Relaxed structures from a DFT study of Mg on Ga's site at the Ga core of the 90° Shockley partial in GaAs (F-43m)

They can include metastable forms and reference structures, such as a clean host or a free molecule. Learned potentials proposed many of the starting structures, and made any amorphous part.

The defect in the dipole's cell (As288Ga287Mg, charge -1), relaxed in r2SCAN:
576
Lattice="19.6274 -19.6999 0.0151 21.968 19.6999 -0.0305 0 0 16.0337" pbc="T T T"
As 20.434 -16.828 0.01
Ga 22.729 -16.002 0.01
As 15.683 -13.53 0.013
As 22.627 -13.544 0.007
Ga 18.006 -12.708 0.012
As 10.983 -10.246 0.026
As 17.972 -10.249 0.01
Ga 20.292 -9.435 0.006
As 20.326 -6.976 0.007
As 27.2 -6.99 -0.002
Ga 22.642 -6.154 0.002
Ga 29.502 -6.201 0.017
Ga 8.6 -6.104 0.028
Ga 15.704 -6.133 0
As 8.513 -3.65 0.032
As 22.766 -3.693 0.001
As 29.56 -3.742 0.012
Ga 3.786 -2.872 0.006
Ga 25.083 -2.863 -0.007
As 18.543 -0.424 -0.005
Ga 1.107 0.413 0.021
As 35.447 2.83 0.005
As 21.146 2.87 -0.007
Ga 23.473 3.708 -0.008
Ga 37.761 3.713 -0.011
Ga 16.647 3.753 -0.003
As 30.604 6.109 0.031
As 16.713 6.189 0.003
As 23.583 6.163 -0.003
Ga 19.004 6.992 -0.004
Ga 25.912 6.979 0.002
Ga 32.941 6.968 0.002
As 19.02 9.438 0.001
As 25.947 9.438 -0.001
Ga 14.426 10.205 0.023
Ga 21.316 10.264 -0.007
Ga 28.274 10.267 0.014
As 21.272 12.718 -0.011
As 28.247 12.729 -0.003
Ga 16.682 13.465 -0.01
Ga 23.575 13.541 -0.013
As 23.452 15.996 -0.027
Ga 18.842 16.8 -0.021
As 3.444 -0.419 0.076
Ga 7.926 0.379 0.061
Ga 30.588 3.625 0.085
As 14.399 12.645 0.067
Ga 31.868 -3.014 0.215
Ga 13.888 0.623 0.266
As 32.427 -0.624 0.723
Ga 11.656 0.642 1.33
As 34.72 -0.613 1.743
As 12.261 -3.559 1.832
Ga 12.191 -6.01 1.926
As 28.791 -0.472 1.948
Ga 24.326 0.426 1.931
As 10.973 2.964 1.875
Ga 8.704 7.009 1.942
As 16.984 -16.816 2.012
Ga 19.291 -15.986 2.016
As 19.174 -13.534 2.013
As 26.049 -13.515 1.986
Ga 14.476 -12.736 2.018
Ga 21.481 -12.718 2.009
As 14.467 -10.257 2.012
As 21.442 -10.262 2.007
As 28.304 -10.258 1.986
Ga 30.613 -9.509 1.999
Ga 9.819 -9.368 2.034
Ga 16.802 -9.426 2.015
Ga 23.743 -9.436 2.006
As 30.603 -7.081 2.006
As 16.839 -6.96 2.022
As 23.77 -6.983 2.005
As 9.831 -6.882 2.028
Ga 19.174 -6.15 2.012
Ga 26.072 -6.175 2
As 4.977 -3.681 2.014
As 19.306 -3.69 2.018
As 26.166 -3.717 1.997
Ga 35.101 -3.033 2.008
Ga 21.64 -2.859 2.001
Ga 28.468 -2.93 2.012
Ga 14.66 -2.811 1.961
As 21.974 -0.41 1.982
Ga 17.5 0.407 2.023
Ga 39.273 0.432 1.972
As 4.244 2.865 1.998
As 17.723 2.869 2.001
As 24.638 2.873 1.986
Ga 34.158 3.582 2.01
Ga 6.503 3.741 1.96
Ga 20.021 3.697 2
Ga 27.009 3.673 1.997
Ga 13.222 3.829 1.963
As 27.089 6.14 2
As 34.103 6.081 1.997
As 13.274 6.248 1.996
As 20.128 6.153 2.001
Ga 15.577 6.989 2.007
Ga 22.433 6.985 2.001
Ga 29.438 6.951 2.041
As 15.58 9.425 2.023
As 22.466 9.442 2
As 29.464 9.435 2.017
Ga 17.868 10.242 2.006
Ga 24.78 10.267 2.001
As 17.826 12.69 2.006
As 24.747 12.725 1.995
Ga 20.111 13.524 1.996
Ga 27.066 13.56 2.002
As 19.995 15.977 1.983
Ga 22.275 16.815 1.98
As 21.956 19.272 1.986
Ga 32.886 -6.302 2.114
Ga 7.291 -2.825 2.072
As 15.22 -0.395 2.053
Ga 4.655 0.414 2.065
As 31.71 2.776 2.138
As 32.851 -3.87 2.238
As 7.028 -0.358 2.199
Ga 31.034 0.402 2.453
As 11.845 -0.31 3.61
Mg 11.061 -2.738 3.941
As 38.073 -0.429 3.914
Ga 27.646 0.408 3.903
Ga 35.692 0.419 3.88
Ga 9.866 3.797 3.915
As 9.846 6.232 3.938
As 20.443 -16.826 4.018
Ga 22.739 -16.001 4.02
As 15.679 -13.541 4.016
As 22.622 -13.549 4.013
Ga 18.003 -12.716 4.014
Ga 24.915 -12.729 4.005
As 10.983 -10.252 4.029
As 17.972 -10.258 4.013
As 24.867 -10.28 4.006
Ga 27.16 -9.48 3.996
Ga 13.306 -9.366 4.006
Ga 20.291 -9.441 4.011
As 20.327 -6.983 4.01
As 27.157 -7.045 4.004
As 13.315 -6.883 3.985
Ga 29.465 -6.334 4.01
Ga 22.639 -6.155 4.006
Ga 15.67 -6.095 4.021
Ga 8.622 -6.014 4.034
As 29.459 -3.918 4
As 36.23 -3.767 4.032
As 22.761 -3.699 4.001
As 15.764 -3.631 4.028
As 8.544 -3.548 4.049
Ga 3.769 -2.884 4.022
Ga 18.144 -2.85 4.016
Ga 25.073 -2.875 3.997
As 3.444 -0.426 4.019
As 25.348 -0.421 3.972
Ga 1.13 0.418 3.996
Ga 14.08 0.447 4.036
Ga 20.868 0.416 4.021
As 28.15 2.831 4.024
As 14.314 2.906 3.953
As 21.155 2.868 4.002
As 35.417 2.861 3.997
As 7.585 2.979 3.986
Ga 16.599 3.702 3.999
Ga 23.483 3.699 3.995
Ga 37.758 3.702 3.979
As 16.69 6.153 4.01
As 23.591 6.159 4
Ga 12.137 7.015 4
Ga 18.986 6.968 4.005
Ga 25.919 6.98 4.002
Ga 32.943 6.958 4.01
As 12.127 9.444 4.007
As 19.01 9.418 4.006
As 25.956 9.444 4.002
Ga 14.435 10.194 4.036
Ga 21.306 10.252 4.005
Ga 28.284 10.284 4.012
As 21.264 12.706 4.001
As 28.274 12.754 4.003
Ga 16.683 13.482 4.019
Ga 23.566 13.53 3.998
As 23.44 15.984 3.989
Ga 18.845 16.819 3.981
As 18.524 -0.407 4.071
Ga 30.571 3.618 4.133
As 30.598 6.103 4.074
As 14.418 12.624 4.078
Ga 31.667 -3.042 4.242
Ga 8.098 0.581 4.283
As 31.154 -0.637 4.769
Ga 10.365 0.6 5.281
As 28.852 -0.62 5.762
As 34.776 -0.477 5.928
Ga 39.251 0.42 5.929
As 10.944 2.929 5.904
As 16.962 -16.825 6.016
Ga 19.277 -15.998 6.02
As 19.164 -13.542 6.021
As 26.049 -13.513 6.022
Ga 14.512 -12.695 6.019
Ga 21.474 -12.727 6.019
As 21.433 -10.27 6.017
As 28.307 -10.261 6
As 14.485 -10.231 6.005
Ga 30.608 -9.485 6.028
Ga 9.819 -9.377 6.032
Ga 16.817 -9.418 6.015
Ga 23.734 -9.448 6.008
As 30.6 -7.054 6.037
As 16.853 -6.96 6.008
As 23.755 -6.997 6.011
As 9.829 -6.893 6.027
Ga 19.185 -6.15 6.012
Ga 26.058 -6.204 6.009
Ga 12.191 -6.033 6.036
As 26.127 -3.757 6.009
As 4.946 -3.714 6.037
As 19.316 -3.695 6.005
Ga 28.424 -3.025 5.984
Ga 21.649 -2.866 6.007
Ga 35.074 -2.942 6.018
Ga 7.244 -2.848 6.02
As 21.99 -0.418 6.016
Ga 24.305 0.438 5.997
As 4.24 2.871 6.012
As 17.7 2.862 6.009
As 24.621 2.883 6.008
Ga 6.51 3.743 6.012
Ga 13.234 3.715 5.965
Ga 20.013 3.683 6.004
Ga 26.976 3.7 6.002
Ga 34.236 3.697 6.038
As 20.122 6.144 6.008
As 13.258 6.167 5.989
As 27.078 6.16 6.014
As 34.157 6.158 6.012
Ga 8.711 6.998 5.96
Ga 15.554 6.959 6.016
Ga 22.431 6.972 6.005
As 15.571 9.402 6.038
As 22.462 9.43 6.008
As 29.457 9.451 6.024
Ga 17.865 10.221 6.011
Ga 24.775 10.251 6.007
As 17.833 12.667 6.01
As 24.736 12.707 6.003
Ga 20.11 13.528 6.003
Ga 27.051 13.535 6.003
As 19.996 15.987 5.991
Ga 22.278 16.824 5.993
As 21.974 19.284 5.966
Ga 32.895 -6.291 6.092
As 12.258 -3.585 6.052
Ga 14.623 -2.794 6.078
As 6.757 -0.418 6.088
Ga 4.484 0.407 6.054
Ga 17.321 0.413 6.07
Ga 29.421 6.978 6.051
As 32.863 -3.856 6.172
As 14.937 -0.333 6.186
As 31.91 2.828 6.152
Ga 32.55 0.447 6.459
As 10.218 -0.402 7.608
Ga 10.847 -2.798 7.916
As 25.508 -0.421 7.937
Ga 27.899 0.42 7.897
Ga 35.929 0.394 7.884
Ga 9.876 3.769 7.921
As 20.435 -16.828 8.026
Ga 22.73 -16.003 8.025
As 15.683 -13.53 8.027
As 22.627 -13.544 8.022
Ga 18.006 -12.709 8.028
Ga 24.911 -12.687 8.013
As 10.983 -10.249 8.039
As 17.972 -10.249 8.024
As 24.88 -10.241 8.014
Ga 13.322 -9.421 8.024
Ga 20.291 -9.435 8.021
Ga 27.182 -9.44 8.003
As 13.364 -6.961 8.003
As 20.326 -6.976 8.021
As 27.2 -6.991 8.014
Ga 22.641 -6.154 8.018
Ga 29.502 -6.201 8.034
Ga 8.599 -6.11 8.032
Ga 15.706 -6.137 8.02
As 36.221 -3.794 8.005
As 8.506 -3.656 8.03
As 15.85 -3.681 8.018
As 22.765 -3.693 8.015
As 29.56 -3.743 8.027
Ga 3.784 -2.872 8.046
Ga 18.199 -2.871 8.022
Ga 25.082 -2.863 8.008
As 18.54 -0.425 8.016
As 38.223 -0.436 7.966
Ga 1.109 0.413 8.039
Ga 20.856 0.42 8
As 35.447 2.83 8.021
As 7.637 2.866 7.994
As 21.145 2.869 8.012
As 28.187 2.859 7.983
As 14.361 2.999 8.003
Ga 16.641 3.747 8.012
Ga 23.472 3.707 8.01
Ga 37.76 3.713 8.005
As 30.604 6.108 8.049
As 9.841 6.205 7.96
As 16.71 6.184 8.02
As 23.582 6.162 8.015
Ga 12.138 6.978 7.99
Ga 19.001 6.988 8.014
Ga 25.911 6.977 8.019
Ga 32.941 6.966 8.018
As 12.13 9.411 8.003
As 19.018 9.436 8.019
As 25.946 9.437 8.017
Ga 14.426 10.204 8.042
Ga 21.314 10.262 8.012
Ga 28.272 10.264 8.028
As 21.271 12.717 8.009
As 28.245 12.726 8.014
Ga 16.682 13.464 8.008
Ga 23.574 13.54 8.009
As 23.45 15.995 8.005
Ga 18.842 16.799 7.998
As 3.448 -0.418 8.093
Ga 7.931 0.379 8.061
Ga 30.588 3.625 8.103
As 14.399 12.644 8.085
Ga 31.868 -3.014 8.231
Ga 13.896 0.611 8.272
As 32.427 -0.624 8.739
Ga 11.647 0.596 9.304
As 34.72 -0.613 9.759
As 12.244 -3.571 9.89
Ga 24.329 0.427 9.948
As 10.973 2.923 9.904
As 16.985 -16.817 10.028
Ga 19.292 -15.987 10.032
As 19.174 -13.535 10.028
As 26.049 -13.514 10.002
Ga 14.478 -12.746 10.036
Ga 21.481 -12.719 10.024
As 14.474 -10.27 10.032
As 21.442 -10.263 10.022
As 28.304 -10.259 10.003
Ga 30.612 -9.509 10.016
Ga 9.821 -9.381 10.048
Ga 16.807 -9.433 10.033
Ga 23.743 -9.437 10.021
As 30.601 -7.081 10.023
As 16.846 -6.966 10.037
As 23.77 -6.984 10.02
As 9.831 -6.893 10.035
Ga 19.182 -6.154 10.029
Ga 26.072 -6.174 10.015
Ga 12.187 -6.05 9.964
As 5.023 -3.669 10.046
As 19.318 -3.694 10.036
As 26.167 -3.717 10.012
Ga 35.099 -3.033 10.024
Ga 21.649 -2.86 10.019
Ga 28.469 -2.93 10.028
Ga 14.688 -2.815 9.996
As 28.791 -0.473 9.965
As 21.978 -0.411 10
Ga 17.501 0.406 10.045
Ga 39.272 0.431 9.989
As 4.244 2.865 10.014
As 17.717 2.866 10.018
As 24.64 2.874 10.003
Ga 34.158 3.58 10.026
Ga 6.501 3.742 9.972
Ga 20.018 3.695 10.019
Ga 27.01 3.674 10.014
Ga 13.213 3.813 9.981
As 27.09 6.142 10.018
As 34.104 6.078 10.013
As 13.268 6.235 10.015
As 20.127 6.152 10.018
Ga 8.704 7.008 9.959
Ga 15.572 6.98 10.025
Ga 22.434 6.986 10.019
As 15.577 9.417 10.041
As 22.469 9.445 10.018
As 29.465 9.436 10.033
Ga 17.865 10.238 10.024
Ga 24.785 10.272 10.019
As 17.824 12.686 10.024
As 24.758 12.732 10.015
Ga 20.109 13.522 10.015
Ga 27.079 13.571 10.02
As 19.993 15.976 10.004
Ga 22.272 16.814 10.005
As 21.956 19.272 10.003
Ga 32.885 -6.303 10.131
Ga 7.354 -2.799 10.077
As 15.212 -0.402 10.073
Ga 4.658 0.415 10.079
Ga 29.438 6.951 10.059
As 7.043 -0.343 10.212
As 31.71 2.775 10.155
As 32.849 -3.871 10.255
Ga 31.034 0.401 10.47
As 11.755 -0.36 11.646
Ga 11.207 -2.754 11.936
As 38.072 -0.428 11.931
Ga 27.648 0.409 11.919
Ga 35.691 0.418 11.897
Ga 9.864 3.792 11.933
As 20.444 -16.826 12.034
Ga 22.739 -16.001 12.037
As 15.683 -13.548 12.033
As 22.622 -13.549 12.03
Ga 18.006 -12.72 12.032
Ga 24.914 -12.729 12.021
As 10.985 -10.257 12.046
As 17.977 -10.262 12.031
As 24.866 -10.28 12.022
Ga 27.158 -9.477 12.01
Ga 13.311 -9.386 12.025
Ga 20.295 -9.444 12.028
As 20.333 -6.987 12.027
As 27.156 -7.043 12.02
As 13.329 -6.901 12.004
Ga 29.464 -6.333 12.026
Ga 22.644 -6.157 12.023
Ga 15.686 -6.108 12.039
Ga 8.68 -5.998 12.048
As 29.458 -3.917 12.016
As 36.226 -3.768 12.048
As 22.769 -3.701 12.019
As 15.786 -3.642 12.049
Ga 3.786 -2.881 12.039
Ga 18.166 -2.851 12.034
Ga 25.079 -2.875 12.014
As 3.448 -0.425 12.034
As 25.351 -0.421 11.989
Ga 1.131 0.418 12.011
Ga 20.874 0.418 12.037
As 28.151 2.832 12.041
As 14.286 2.867 11.97
As 21.157 2.871 12.018
As 35.417 2.86 12.014
As 7.579 2.989 12.004
Ga 16.58 3.679 12.016
Ga 23.487 3.704 12.011
Ga 37.759 3.697 11.996
As 16.68 6.136 12.026
As 9.846 6.227 11.954
As 23.597 6.165 12.017
Ga 12.135 7.013 12.016
Ga 18.978 6.958 12.021
Ga 25.927 6.991 12.019
Ga 32.944 6.952 12.027
As 12.125 9.442 12.024
As 19.008 9.412 12.023
As 25.97 9.46 12.019
Ga 21.304 10.25 12.022
Ga 28.303 10.307 12.029
As 21.267 12.706 12.017
As 28.307 12.789 12.019
Ga 16.681 13.481 12.035
Ga 23.569 13.532 12.015
As 23.452 15.986 12.006
Ga 18.839 16.818 11.998
As 8.702 -3.493 12.053
As 18.528 -0.407 12.089
Ga 14.055 0.39 12.06
Ga 30.571 3.618 12.15
As 30.599 6.102 12.091
Ga 14.434 10.192 12.053
As 14.416 12.622 12.094
Ga 31.666 -3.042 12.258
Ga 8.08 0.597 12.306
As 31.155 -0.637 12.786
Ga 10.316 0.588 13.359
As 28.853 -0.62 13.779
As 34.775 -0.477 13.945
Ga 39.25 0.42 13.945
As 10.943 2.922 13.918
As 16.962 -16.825 14.034
Ga 19.277 -15.998 14.037
As 19.165 -13.543 14.04
As 26.047 -13.511 14.039
Ga 14.515 -12.703 14.035
Ga 21.474 -12.727 14.037
As 21.434 -10.271 14.035
As 28.305 -10.257 14.013
As 14.492 -10.24 14.022
Ga 30.607 -9.483 14.043
Ga 16.821 -9.423 14.032
Ga 23.735 -9.448 14.026
As 16.859 -6.965 14.028
As 23.757 -6.997 14.03
Ga 19.192 -6.153 14.029
Ga 26.059 -6.203 14.027
Ga 12.184 -6.049 14.029
As 26.128 -3.756 14.028
As 4.999 -3.699 14.036
As 19.328 -3.698 14.022
As 12.233 -3.564 14.014
Ga 28.425 -3.024 14.002
Ga 21.658 -2.866 14.023
Ga 35.072 -2.942 14.035
Ga 7.316 -2.819 14.044
As 21.994 -0.418 14.031
Ga 24.309 0.439 14.013
As 4.239 2.871 14.03
As 17.699 2.863 14.026
As 24.623 2.884 14.024
Ga 6.507 3.745 14.035
Ga 13.234 3.71 13.985
Ga 20.013 3.685 14.019
Ga 26.978 3.702 14.018
As 20.123 6.146 14.024
As 13.256 6.162 14.004
As 27.079 6.163 14.031
As 34.158 6.157 14.03
Ga 8.707 7.005 13.971
Ga 15.553 6.956 14.032
Ga 22.433 6.976 14.02
As 22.467 9.434 14.023
As 29.459 9.455 14.042
Ga 17.864 10.219 14.027
Ga 24.782 10.258 14.022
As 17.832 12.666 14.026
As 24.748 12.716 14.017
Ga 20.109 13.528 14.018
Ga 27.067 13.548 14.018
As 19.994 15.987 14.004
Ga 22.276 16.824 14.003
As 21.973 19.284 13.981
Ga 9.822 -9.384 14.051
As 30.599 -7.053 14.053
As 9.831 -6.896 14.052
Ga 32.894 -6.29 14.108
Ga 14.645 -2.784 14.077
As 6.756 -0.407 14.113
Ga 4.477 0.406 14.073
Ga 17.325 0.415 14.086
Ga 34.237 3.696 14.056
Ga 29.423 6.98 14.067
As 15.571 9.4 14.053
As 32.862 -3.856 14.189
As 14.934 -0.33 14.211
As 31.91 2.828 14.169
Ga 32.549 0.446 14.476
As 10.225 -0.39 15.673
Ga 10.856 -2.788 15.947
Ga 27.899 0.42 15.914
Ga 35.929 0.394 15.901
Ga 9.872 3.785 15.929
Ga 24.911 -12.686 16.032
As 24.88 -10.241 16.032
Ga 13.322 -9.415 16.028
Ga 27.182 -9.439 16.02
As 13.361 -6.952 16.007
As 36.221 -3.793 16.021
As 15.847 -3.678 16.028
Ga 18.198 -2.87 16.028
As 25.508 -0.42 15.955
As 38.224 -0.435 15.983
Ga 20.858 0.42 16.013
As 7.638 2.868 16.014
As 28.187 2.859 15.999
As 14.369 3.006 16.019
As 9.838 6.217 15.969
Ga 12.138 6.981 16.005
As 12.131 9.413 16.017
